Relaxed crystal structures

RbCaAg2Te4 (I4mm), relaxed in r2SCAN+rVV10:
{"group": "I4mm", "cell": {"a": 4.426, "c": 24.121}, "sites": [["Rb", "2a", 0, 0, 0], ["Ag", "4b", 0, 0.5, 0.1438], ["Ca", "2a", 0, 0, 0.767], ["Te", "2a", 0, 0, 0.2248], ["Te", "2a", 0, 0, 0.5714], ["Te", "4b", 0, 0.5, 0.3721]]}

Rb4BaCaAg2 (P3m1), relaxed in r2SCAN+rVV10:
{"group": "P3m1", "cell": {"a": 4.788, "c": 24.289}, "sites": [["Ag", "1b", "1/3", "2/3", 0], ["Ag", "1c", "2/3", "1/3", -0.0009], ["Ba", "1a", 0, 0, 0.0888], ["Rb", "1b", "1/3", "2/3", 0.2598], ["Rb", "1c", "2/3", "1/3", 0.4363], ["Rb", "1b", "1/3", "2/3", 0.6106], ["Rb", "1c", "2/3", "1/3", 0.7867], ["Ca", "1a", 0, 0, 0.9342]]}

Rb4BaSrAg2 (P3m1), relaxed in r2SCAN+rVV10:
{"group": "P3m1", "cell": {"a": 4.823, "c": 24.702}, "sites": [["Ag", "1b", "1/3", "2/3", 0.0007], ["Ag", "1c", "2/3", "1/3", 0], ["Ba", "1a", 0, 0, 0.0853], ["Rb", "1b", "1/3", "2/3", 0.2526], ["Rb", "1c", "2/3", "1/3", 0.4255], ["Rb", "1b", "1/3", "2/3", 0.5964], ["Rb", "1c", "2/3", "1/3", 0.7691], ["Sr", "1a", 0, 0, 0.9252]]}

Rb4BaSrAg2 (P3m1), relaxed in r2SCAN:
{"group": "P3m1", "cell": {"a": 4.861, "c": 25.027}, "sites": [["Ag", "1b", "1/3", "2/3", 0.0007], ["Ag", "1c", "2/3", "1/3", 0], ["Ba", "1a", 0, 0, 0.0843], ["Rb", "1b", "1/3", "2/3", 0.2523], ["Rb", "1c", "2/3", "1/3", 0.4257], ["Rb", "1b", "1/3", "2/3", 0.5966], ["Rb", "1c", "2/3", "1/3", 0.7698], ["Sr", "1a", 0, 0, 0.9262]]}

Rb4BaSrAg2 (R3m), relaxed in r2SCAN+rVV10:
{"group": "R3m", "cell": {"a": 4.814, "c": 74.214}, "sites": [["Ag", "3a", 0, 0, 0.3334], ["Ag", "3a", 0, 0, 0.6666], ["Ba", "3a", 0, 0, 0.0284], ["Rb", "3a", 0, 0, 0.4176], ["Rb", "3a", 0, 0, 0.8083], ["Rb", "3a", 0, 0, 0.1986], ["Rb", "3a", 0, 0, 0.5892], ["Sr", "3a", 0, 0, 0.9748]]}

RbRa4BaAg2 (P4/mmm), relaxed in r2SCAN+rVV10:
{"group": "P4/mmm", "cell": {"a": 4.255, "c": 23.249}, "sites": [["Ba", "1a", 0, 0, 0], ["Ra", "2h", 0.5, 0.5, 0.1559], ["Ag", "2g", 0, 0, 0.2424], ["Ra", "2h", 0.5, 0.5, 0.3272], ["Rb", "1b", 0, 0, 0.5]]}

Rb2AgBi (Cmcm), relaxed in r2SCAN+rVV10:
{"group": "Cmcm", "cell": {"a": 11.047, "b": 8.486, "c": 6.56}, "sites": [["Ag", "4a", 0, 0, 0], ["Bi", "4c", 0, 0.2634, 0.25], ["Rb", "8g", 0.1706, 0.6547, 0.25]]}

Rb4Ag2PbBi (Amm2), relaxed in r2SCAN+rVV10:
{"group": "Amm2", "cell": {"a": 6.683, "b": 10.887, "c": 8.554}, "sites": [["Ag", "4c", 0.2352, 0, 0], ["Bi", "2a", 0, 0, 0.2713], ["Pb", "2b", 0.5, 0, 0.7487], ["Rb", "4d", 0, 0.1708, 0.6546], ["Rb", "4e", 0.5, 0.1686, 0.3428]]}

Rb4RaSrAg2 (R3m), relaxed in r2SCAN+rVV10:
{"group": "R3m", "cell": {"a": 4.838, "c": 74.448}, "sites": [["Ag", "3a", 0, 0, 0.3333], ["Ag", "3a", 0, 0, 0.6665], ["Sr", "3a", 0, 0, 0.0246], ["Rb", "3a", 0, 0, 0.4098], ["Rb", "3a", 0, 0, 0.8001], ["Rb", "3a", 0, 0, 0.1901], ["Rb", "3a", 0, 0, 0.5804], ["Ra", "3a", 0, 0, 0.97]]}
